Relaxed structures from a DFT study of one Ta atom on free-standing pristine monolayer GaSe

They can include metastable forms and reference structures, such as a clean host or a free molecule. Learned potentials proposed many of the starting structures, and made any amorphous part.

A slab (Ga32Se32Ta, net moment 3 μB), relaxed in r2SCAN+rVV10:
65
Lattice="15.0029 0 0 -7.5014 12.9929 0 0 0 19" pbc="T T F"
Se 1.852 1.123 6.241
Se 5.604 1.088 6.245
Se 9.335 1.065 6.177
Se 13.076 1.133 6.212
Se 11.247 4.389 6.181
Se -1.88 7.591 6.248
Se -3.738 10.827 6.197
Se -0.006 10.831 6.243
Se 3.732 10.829 6.232
Se -0.007 4.346 6.262
Se 3.747 4.345 6.257
Se 7.495 4.34 6.251
Se 1.874 7.585 6.253
Se 5.623 7.588 6.26
Se 9.361 7.602 6.255
Se 7.48 10.853 6.283
Ga -5.596 11.937 7.34
Ga -0.055 2.171 7.409
Ga 3.739 2.177 7.414
Ga 7.504 2.158 7.386
Ga 11.164 2.224 7.378
Ga -1.897 5.422 7.398
Ga 1.871 5.422 7.414
Ga 5.625 5.418 7.416
Ga 9.385 5.418 7.394
Ga -3.755 8.68 7.393
Ga -0.005 8.671 7.404
Ga 3.745 8.674 7.407
Ga 7.491 8.679 7.413
Ga -1.884 11.912 7.391
Ga 1.865 11.93 7.389
Ga 5.575 11.98 7.372
Ga 7.531 2.159 9.818
Ga 11.286 2.156 9.826
Ga -1.897 5.41 9.832
Ga 1.876 5.417 9.843
Ga 5.626 5.404 9.848
Ga 9.399 5.385 9.827
Ga 7.505 8.557 9.849
Ga -3.748 8.67 9.828
Ga 0.001 8.666 9.833
Ga 3.749 8.671 9.839
Ga -5.543 11.926 9.764
Ga -1.869 11.913 9.827
Ga 1.873 11.933 9.827
Ga 5.571 11.972 9.81
Ga -0.032 2.152 9.856
Ga 3.772 2.176 9.853
Se 7.527 10.864 10.873
Se 1.849 1.043 11.036
Se 5.644 1.081 10.988
Se 9.385 1.088 10.998
Se -0.009 4.337 10.987
Se 3.75 4.333 11.012
Se 7.51 4.324 10.983
Se 11.252 4.326 11.008
Se -1.878 7.584 10.985
Se 1.876 7.586 10.998
Se 5.613 7.574 11.022
Se 9.397 7.565 11.005
Se -3.744 10.831 11.001
Se 0.003 10.834 10.983
Se 3.749 10.838 10.994
Se 13.321 0.96 11.253
Ta 7.528 12.649 12.823

A slab (Ga32Se32Ta, net moment 1 μB), relaxed in r2SCAN+rVV10:
65
Lattice="15.0029 0 0 -7.5014 12.9929 0 0 0 19" pbc="T T F"
Se -1.894 7.637 6.239
Se 1.891 7.637 6.239
Se 3.796 4.27 6.277
Se 7.5 4.306 6.35
Se 11.204 4.27 6.277
Se 5.606 1.066 6.397
Se 9.394 1.066 6.397
Se 5.628 7.568 6.375
Se 9.372 7.568 6.375
Se -0.002 10.826 6.405
Se 7.5 10.847 6.4
Se -3.779 10.861 6.377
Se 3.776 10.861 6.377
Se 1.755 1.173 6.708
Se 13.245 1.173 6.708
Se -0.002 4.327 6.738
Ga 7.5 2.15 7.524
Ga 5.616 5.374 7.499
Ga 9.384 5.375 7.499
Ga -2.05 5.52 7.467
Ga 2.047 5.52 7.467
Ga -0.002 8.612 7.475
Ga -3.738 8.667 7.491
Ga 3.735 8.667 7.491
Ga 7.5 8.663 7.527
Ga -1.89 11.899 7.55
Ga 1.887 11.899 7.55
Ga 3.77 2.187 7.585
Ga 11.229 2.187 7.585
Ga -5.635 11.905 7.59
Ga 5.632 11.905 7.59
Ga -0.002 2.287 8.197
Ga 5.638 5.371 9.938
Ga 9.362 5.37 9.938
Ga -2.136 5.453 9.868
Ga 2.133 5.453 9.868
Ga -3.718 8.61 9.929
Ga -0.002 8.56 9.92
Ga 3.715 8.61 9.929
Ga 7.5 2.138 9.955
Ga 3.87 2.204 10.019
Ga 11.13 2.204 10.019
Ga 7.5 8.63 9.956
Ga -5.603 11.753 10.004
Ga 5.6 11.753 10.004
Ga -1.877 11.867 9.978
Ga 1.874 11.867 9.978
Ga -0.001 4.433 10.266
Ta -0.001 1.995 10.997
Se 7.5 4.302 11.106
Se -1.883 7.536 11.128
Se 1.88 7.536 11.128
Se 5.615 7.544 11.076
Se 9.385 7.544 11.076
Se -0.002 10.741 11.083
Se 5.686 1.036 11.163
Se 9.313 1.036 11.163
Se 3.829 4.329 11.212
Se 11.171 4.329 11.212
Se -3.717 10.729 11.155
Se 3.714 10.73 11.155
Se 7.5 10.763 11.198
Se 2.165 0.863 11.302
Se 12.835 0.863 11.302
Se -0.002 3.535 12.761

A slab (Ga32Se32Ta, net moment 1 μB), relaxed in r2SCAN+rVV10:
65
Lattice="15.0029 0 0 -7.5014 12.9929 0 0 0 19" pbc="T T F"
Se 9.369 1.079 5.726
Se 1.826 1.272 5.668
Se 3.721 4.463 5.748
Se 11.249 4.47 5.714
Se 5.662 1.106 5.811
Se 7.486 4.365 5.814
Se -3.747 10.914 5.803
Se 13.107 1.05 5.935
Se -0.075 4.383 5.906
Se 1.871 7.644 5.904
Se -1.891 7.687 5.87
Se 9.315 7.671 5.891
Se 0.042 10.881 5.885
Se 5.641 7.65 5.984
Se 3.855 10.871 6.06
Se 7.535 10.924 6.06
Ga 3.753 2.268 6.822
Ga 11.163 2.289 6.892
Ga 9.376 5.449 6.948
Ga -5.538 12.154 6.942
Ga 7.563 2.184 6.95
Ga 1.835 5.449 7.002
Ga 5.603 5.411 6.998
Ga -1.943 5.511 7.022
Ga -3.788 8.762 6.983
Ga -1.874 11.944 6.986
Ga 1.909 11.989 7.04
Ga -0.008 2.19 7.082
Ga -0.005 8.728 7.051
Ga 3.733 8.68 7.132
Ga 7.508 8.738 7.156
Ga 5.692 11.992 7.28
Ga 2.3 0.069 9.164
Ga 3.821 2.078 9.291
Ga 11.521 2.395 9.277
Ga 7.702 2.168 9.386
Ga -0.935 2.323 9.379
Ga 5.528 5.252 9.421
Ga 1.779 5.355 9.432
Ga 9.365 5.401 9.379
Ga -3.871 8.756 9.408
Ga -1.845 11.996 9.433
Ga -1.969 5.596 9.47
Ga -0.008 8.735 9.48
Ga 1.954 11.994 9.471
Ga 7.457 8.499 9.584
Ga 3.707 8.62 9.554
Ga 5.806 11.788 9.777
Se 5.737 1.157 10.526
Se 9.678 1.188 10.528
Se -3.959 11.012 10.494
Se 3.619 4.144 10.56
Se 7.5 4.308 10.551
Se -0.151 4.375 10.577
Se 11.206 4.436 10.606
Se 5.535 7.375 10.636
Se 1.802 7.532 10.645
Se 9.404 7.522 10.623
Se -1.96 7.779 10.617
Se 0.02 10.919 10.62
Se 3.733 10.818 10.718
Se 14.21 0.615 11.169
Se 7.224 10.251 11.315
Ta -6.191 12.187 11.401
Se 2.155 0.064 13.332

A slab (Ga32Se32Ta, net moment 3 μB), relaxed in r2SCAN+rVV10:
65
Lattice="15.0029 0 0 -7.5014 12.9929 0 0 0 19" pbc="T T F"
Se -3.686 10.782 6.009
Se 3.683 10.782 6.009
Se 7.5 10.863 6.041
Se 1.884 1.106 6.104
Se 5.634 1.108 6.149
Se 9.366 1.108 6.149
Se 13.116 1.105 6.104
Se -1.874 7.548 6.131
Se 1.871 7.548 6.13
Se -0.002 10.806 6.098
Se -0.002 4.308 6.155
Se 3.775 4.352 6.2
Se 7.5 4.375 6.178
Se 11.225 4.352 6.2
Se 5.668 7.636 6.252
Se 9.332 7.636 6.252
Ga -5.562 11.881 7.146
Ga 5.559 11.881 7.146
Ga -1.876 11.897 7.236
Ga 1.872 11.898 7.236
Ga -0.002 2.14 7.295
Ga 3.738 2.16 7.291
Ga 7.5 2.207 7.317
Ga 11.262 2.16 7.291
Ga -1.868 5.405 7.319
Ga 1.865 5.405 7.319
Ga -0.002 8.642 7.278
Ga -3.723 8.673 7.297
Ga 3.719 8.673 7.297
Ga 5.643 5.459 7.37
Ga 9.356 5.459 7.37
Ga 7.5 8.814 7.474
Ga -5.486 11.583 9.561
Ga 5.483 11.582 9.562
Ga 3.782 2.13 9.731
Ga 11.218 2.129 9.731
Ga -0.001 2.166 9.733
Ga -1.871 5.389 9.748
Ga 1.868 5.389 9.748
Ga -3.714 8.642 9.737
Ga -0.001 8.63 9.715
Ga 3.711 8.642 9.737
Ga -1.838 11.898 9.665
Ga 1.835 11.898 9.665
Ga 7.5 2.229 9.751
Ga 5.656 5.514 9.798
Ga 9.344 5.514 9.798
Ga 7.5 9.311 9.935
Se -0.002 10.813 10.846
Se 1.788 0.976 10.94
Se 13.212 0.976 10.941
Se 5.643 1.06 10.877
Se 9.356 1.06 10.877
Se -0.002 4.301 10.916
Se 3.751 4.306 10.893
Se 11.249 4.306 10.893
Se -1.86 7.548 10.902
Se 1.857 7.548 10.903
Se 5.66 7.732 10.882
Se 9.34 7.731 10.882
Se -3.634 10.815 10.886
Se 3.63 10.815 10.886
Se 7.5 4.374 10.958
Ta 7.5 11.945 11.116
Se 7.5 10.641 12.991

A slab (Ga32Se32Ta, net moment 3 μB), relaxed in r2SCAN+rVV10:
65
Lattice="15.0029 0 0 -7.5014 12.9929 0 0 0 19" pbc="T T F"
Se 2.087 1.246 6.492
Se 12.912 1.245 6.492
Se 5.662 1.105 7.124
Se 9.338 1.105 7.124
Se 7.5 4.402 7.142
Se 3.804 4.452 7.104
Se 11.196 4.452 7.104
Se -0.002 10.826 7.127
Se -1.892 7.622 7.17
Se 1.889 7.622 7.17
Se -3.768 10.871 7.245
Se 3.764 10.871 7.245
Se -0.002 4.207 7.266
Se 5.697 7.709 7.314
Se 9.302 7.709 7.315
Se 7.5 11.048 7.623
Ga -0.002 1.643 7.829
Ga 3.681 2.208 8.084
Ga 11.318 2.208 8.084
Ga -5.455 12.402 8.203
Ga 5.451 12.401 8.203
Ga 7.5 2.225 8.283
Ga -1.876 5.414 8.263
Ga 1.872 5.414 8.263
Ga 5.653 5.475 8.344
Ga 9.347 5.475 8.344
Ga -0.002 8.678 8.32
Ga -1.845 11.935 8.292
Ga 1.841 11.935 8.292
Ga -3.754 8.697 8.401
Ga 3.75 8.697 8.401
Ga 7.5 8.783 8.623
Ta 7.5 12.845 9.831
Ga 3.641 2.075 10.56
Ga 11.358 2.075 10.561
Ga -0.002 2.311 10.575
Ga 7.5 2.177 10.703
Ga -1.924 5.427 10.681
Ga 1.921 5.427 10.68
Ga -1.848 11.9 10.716
Ga 1.844 11.9 10.716
Ga 5.623 5.36 10.769
Ga 9.377 5.36 10.77
Ga -3.724 8.585 10.828
Ga -0.002 8.65 10.76
Ga 3.72 8.585 10.828
Ga -5.64 11.563 11.027
Ga 5.635 11.564 11.027
Ga 7.499 8.611 11.065
Se 1.813 1 11.837
Se 13.186 1.001 11.837
Se 5.567 1.096 11.787
Se 9.432 1.095 11.787
Se 3.717 4.219 11.812
Se 11.282 4.219 11.813
Se -0.002 4.335 11.787
Se 7.5 4.29 11.939
Se -1.838 7.52 11.949
Se 1.834 7.52 11.95
Se -0.002 10.824 11.923
Se 5.553 7.466 12.029
Se 9.446 7.466 12.029
Se -3.627 10.747 12.001
Se 3.623 10.747 12.001
Se 7.499 10.58 12.508

A slab (Ga32Se32Ta, net moment 3 μB), relaxed in r2SCAN+rVV10:
65
Lattice="15.0029 0 0 -7.5014 12.9929 0 0 0 19" pbc="T T F"
Se 7.492 10.832 6.523
Se 13.106 1.167 6.999
Se 9.421 7.543 7.045
Se 3.673 10.808 7.009
Se 1.888 1.1 7.111
Se 5.629 1.082 7.122
Se 9.374 1.084 7.132
Se 0.008 4.316 7.147
Se 3.76 4.325 7.12
Se 7.503 4.328 7.125
Se 11.246 4.332 7.144
Se -1.876 7.582 7.142
Se 1.893 7.582 7.148
Se 5.614 7.555 7.1
Se -3.708 10.811 7.065
Se -0.004 10.833 7.142
Ga 5.638 11.915 7.906
Ga 7.55 8.758 8.009
Ga -5.707 11.818 8.03
Ga -0.016 2.125 8.278
Ga 3.757 2.163 8.283
Ga 7.497 2.166 8.283
Ga 11.258 2.158 8.279
Ga -1.869 5.414 8.286
Ga 1.89 5.406 8.286
Ga 5.63 5.411 8.283
Ga 9.369 5.425 8.283
Ga -3.778 8.674 8.279
Ga 0.003 8.66 8.287
Ga 3.781 8.693 8.276
Ga -1.888 11.914 8.284
Ga 1.884 11.909 8.28
Ta 7.396 10.865 9.5
Ga -0.015 2.125 10.721
Ga 3.756 2.162 10.711
Ga 7.498 2.167 10.711
Ga 11.261 2.156 10.716
Ga -1.868 5.414 10.709
Ga 1.888 5.406 10.71
Ga 5.631 5.411 10.712
Ga 9.368 5.425 10.714
Ga -3.778 8.673 10.719
Ga 0.005 8.659 10.711
Ga 3.78 8.692 10.721
Ga -1.888 11.913 10.713
Ga 1.884 11.908 10.716
Ga 7.552 8.757 10.988
Ga -5.707 11.819 10.971
Ga 5.637 11.912 11.097
Se 11.246 4.331 11.85
Se 1.888 1.1 11.888
Se 5.629 1.082 11.873
Se 9.375 1.085 11.862
Se 0.008 4.316 11.851
Se 3.76 4.325 11.873
Se 7.503 4.328 11.871
Se -1.876 7.581 11.856
Se 1.894 7.58 11.851
Se 5.615 7.555 11.896
Se -3.708 10.81 11.932
Se -0.004 10.832 11.856
Se 13.107 1.166 11.999
Se 9.423 7.541 11.954
Se 3.672 10.806 11.989
Se 7.493 10.831 12.477

A slab (Ga32Se32Ta, net moment 3 μB), relaxed in r2SCAN+rVV10:
65
Lattice="15.0029 0 0 -7.5014 12.9929 0 0 0 19" pbc="T T F"
Se 1.948 1.125 6.736
Se 5.643 1.098 7.047
Se 13.128 1.087 7.001
Se 3.771 4.34 7.048
Se 7.509 4.337 7.009
Se 0.001 4.514 6.956
Se -1.875 7.58 6.997
Se 1.887 7.61 6.986
Se -3.593 10.738 6.957
Se 0.031 10.824 6.986
Se 7.504 10.828 7
Se 9.415 1.108 7.093
Se 11.242 4.292 7.104
Se 5.666 7.601 7.093
Se 9.337 7.592 7.104
Se 3.681 10.788 7.108
Ga 0.122 2.448 8.03
Ga -5.323 11.876 8.029
Ga 3.688 2.13 8.159
Ga 7.512 2.195 8.204
Ga 5.656 5.411 8.204
Ga 9.351 5.401 8.223
Ga -1.923 5.46 8.212
Ga 1.928 5.483 8.183
Ga -3.736 8.599 8.212
Ga 3.745 8.583 8.24
Ga 0.004 8.665 8.18
Ga 5.461 11.816 8.217
Ga -1.789 11.923 8.184
Ga 1.803 11.947 8.24
Ga 11.318 2.126 8.309
Ga 7.499 8.741 8.308
Ta 0.108 0.064 8.756
Ga 3.628 2.096 10.631
Ga 7.482 2.176 10.629
Ga -1.891 5.402 10.632
Ga 1.85 5.398 10.607
Ga 5.624 5.393 10.629
Ga 9.343 5.396 10.649
Ga -3.77 8.656 10.633
Ga -0.012 8.656 10.624
Ga -1.902 11.898 10.607
Ga 3.743 8.646 10.656
Ga 1.857 11.913 10.656
Ga -0.092 1.792 10.814
Ga 11.302 2.102 10.774
Ga 7.47 8.74 10.774
Ga -5.997 12.02 10.813
Ga 6.01 12.133 10.865
Se -0.022 4.217 11.632
Se -3.861 10.867 11.631
Se 3.845 10.883 11.611
Se 5.588 1.077 11.727
Se 3.725 4.303 11.727
Se 9.324 1.077 11.813
Se 7.478 4.319 11.823
Se 11.234 4.341 11.794
Se 5.593 7.538 11.812
Se -1.882 7.577 11.783
Se 1.846 7.563 11.79
Se 9.375 7.561 11.794
Se -0.03 10.812 11.791
Se 1.939 1.121 12.109
Se 12.975 1.123 12.264
Se 7.458 10.677 12.264

A slab (Ga32Se32Ta, net moment 3 μB), relaxed in r2SCAN+rVV10:
65
Lattice="15.0029 0 0 -7.5014 12.9929 0 0 0 19" pbc="T T F"
Se 12.822 1.305 6.432
Se 2.056 1.159 6.98
Se 11.19 4.463 7.198
Se 3.661 10.828 7.201
Se 5.607 1.13 7.34
Se 9.283 1.083 7.253
Se 3.79 4.365 7.346
Se 7.486 4.401 7.275
Se -1.879 7.588 7.286
Se 1.873 7.565 7.343
Se 9.339 7.668 7.314
Se -0.049 10.812 7.265
Se -0.012 4.155 7.412
Se 5.646 7.671 7.379
Se -3.789 10.871 7.481
Se 7.461 10.975 7.701
Ga 5.31 12.451 8.047
Ga -0.194 1.684 8.091
Ga 11.295 2.208 8.127
Ga 7.488 2.236 8.437
Ga -1.876 5.383 8.396
Ga 9.351 5.484 8.444
Ga 1.822 11.901 8.403
Ga 3.695 2.189 8.483
Ga 1.857 5.357 8.465
Ga 5.649 5.475 8.491
Ga -3.755 8.629 8.502
Ga -0.016 8.659 8.458
Ga 3.74 8.721 8.497
Ga -1.833 11.96 8.48
Ga -5.553 12.23 8.457
Ga 7.519 8.683 8.602
Ta 7.104 12.689 9.865
Ga 11.392 2.095 10.605
Ga 7.562 2.212 10.849
Ga -1.862 5.341 10.814
Ga 1.906 5.341 10.875
Ga 9.405 5.415 10.877
Ga 5.688 5.459 10.92
Ga -3.732 8.593 10.92
Ga -0.019 8.625 10.893
Ga 3.691 8.591 10.942
Ga -1.816 11.94 10.891
Ga 1.794 11.871 10.851
Ga 0.345 1.891 11.046
Ga 3.805 2.161 10.976
Ga 7.58 8.674 11.016
Ga 5.188 11.572 10.971
Ga -5.525 12.172 11.149
Se 13.1 0.935 11.927
Se 9.488 1.093 11.86
Se 0.026 4.157 11.914
Se 11.282 4.215 11.906
Se 5.746 1.108 12.046
Se -3.696 10.819 11.988
Se 7.551 4.346 12.068
Se 3.819 4.365 12.058
Se -1.851 7.49 12.055
Se 1.823 7.482 12.062
Se 9.434 7.534 12.141
Se 5.634 7.622 12.105
Se -0.027 10.795 12.075
Se 7.591 10.884 12.091
Se 3.473 10.674 12.265
Se 2.238 1.154 12.568

A slab (Ga32Se32Ta, net moment 3 μB), relaxed in r2SCAN+rVV10:
65
Lattice="15.0029 0 0 -7.5014 12.9929 0 0 0 19" pbc="T T F"
Se 3.561 10.767 6.634
Se 7.689 10.767 6.634
Se 13.126 1.202 6.762
Se 5.624 1.111 7.032
Se -1.877 7.574 7.036
Se 1.87 1.09 7.132
Se 9.378 1.091 7.13
Se 0 4.325 7.108
Se 11.249 4.325 7.107
Se 3.761 4.359 7.054
Se 7.488 4.36 7.053
Se 1.886 7.594 7.147
Se 9.365 7.594 7.146
Se -3.743 10.834 7.111
Se -0.011 10.834 7.11
Se 5.625 7.658 7.186
Ga 5.624 11.845 7.436
Ga -0.086 2.118 8.193
Ga 11.334 2.118 8.192
Ga 3.775 2.201 8.227
Ga 7.473 2.202 8.226
Ga -1.877 5.435 8.239
Ga 1.89 5.409 8.246
Ga 5.624 5.434 8.248
Ga 9.359 5.408 8.245
Ga -3.721 8.649 8.245
Ga -0.032 8.649 8.245
Ga 3.749 8.859 8.211
Ga 7.502 8.858 8.211
Ga -5.713 11.86 8.172
Ga 1.958 11.861 8.169
Ga -1.876 11.958 8.222
Ga 5.633 11.257 9.68
Ga -0.063 2.131 10.648
Ga 11.311 2.132 10.647
Ga -1.876 11.954 10.629
Ga 3.775 2.195 10.655
Ga 7.474 2.196 10.655
Ga -1.877 5.431 10.672
Ga 1.886 5.411 10.659
Ga 5.624 5.426 10.675
Ga 9.363 5.412 10.658
Ga -3.732 8.637 10.671
Ga -0.023 8.637 10.671
Ga 3.78 8.872 10.688
Ga 7.464 8.877 10.688
Ga -5.7 11.853 10.655
Ga 1.945 11.854 10.652
Se 1.861 1.071 11.732
Se 9.387 1.072 11.731
Se 5.625 1.098 11.837
Se 0.006 4.313 11.79
Se 3.753 4.343 11.845
Se 7.496 4.344 11.845
Se 11.242 4.313 11.789
Se 1.881 7.571 11.77
Se 5.624 7.647 11.751
Se 9.366 7.571 11.767
Se -3.732 10.848 11.759
Se -0.018 10.848 11.76
Se -1.878 7.572 11.871
Ta 5.63 11.789 12
Se 13.125 1.297 12.147
Se 3.4 10.693 12.357
Se 7.856 10.69 12.366
